Computed properties of CdSiH6 (R-3)

This crystal was derived from CdSiF6 (R-3; itself a constructed crystal) by replacing F by H.

The geometry is from r2SCAN (VASP, 520 eV cutoff) under symmetry constraints. Single-point runs followed with RPA@r2SCAN (VASP). Values from PBEsol (GPAW) and the machine-learned potential PET-MAD-S 1.6 follow a separate relaxation.

Computing times, on virtual CPUs of a shared Intel Xeon server
Method | k-points | One run
r2SCAN (VASP) | 8×8×8 | not given
r2SCAN (GPAW) | 8×8×8 | 2.4 min on 4 CPUs
PBEsol (GPAW) | 8×8×8 | 74 s on 2 CPUs
MS2 (VASP) | 8×8×8 | not given
HSE06 (VASP) | 8×8×8 | not given
RPA@r2SCAN (VASP) | n/a | not given
PET-MAD-S 1.6 | n/a | under 1 s on 1 CPU
One run is the wall time to compute the 8-atom cell from scratch, at fixed geometry with those k-points, plus any analysis of its bands, orbitals and charges, which differs between methods. HSE06 (VASP) takes its exact exchange from every second k-point along each axis. The RPA's time for a cell covers about twenty starts of its program, on the primitive cell and several k-meshes, which count as one run.

The RPA's numerical error is about 5 meV per atom in a crystal with a clear gap and 15 in one without, or at times three times that, so it doesn't resolve smaller differences. The density of states is a broadened average over interpolated bands, and can be 20% or more from the value at the Fermi level itself.

Property | r2SCAN | PBEsol | RPA@r2SCAN | PET-MAD-S 1.6
Formation energy (eV/atom) | 0.190 | 0.186 | 0.257 | 0.185
Volume per atom (Å³) | 9.45 | 9.13 | n/a | 10.35
Bulk modulus (GPa) | 27 | 23 | n/a | 21
Density of states at E_F (states/eV per atom) | 0.06 | 0.09 | n/a | n/a
Shear modulus (GPa) | 21 | 20 | n/a | 21
Debye temperature from elasticity (K) | 399 | 380 | n/a | 404
Highest phonon at Γ (cm⁻¹) | n/a | 1850 | n/a | 2076

It has no band gap in r2SCAN, and the states at the Fermi level are mainly H s and Cd d.

At 0 K, PBEsol finds no imaginary vibration at the zone centre. In r2SCAN it is unstable against its elements.

data_CdSiH6
_symmetry_space_group_name_H-M 'R-3'
_symmetry_Int_Tables_number 148
_cell_length_a 4.605
_cell_length_b 4.605
_cell_length_c 12.35
_cell_angle_alpha 90
_cell_angle_beta 90
_cell_angle_gamma 120
loop_
_atom_site_label
_atom_site_fract_x
_atom_site_fract_y
_atom_site_fract_z
H1 0.043 0.3891 0.2406
Si1 0 0 0.5
Cd1 0 0 0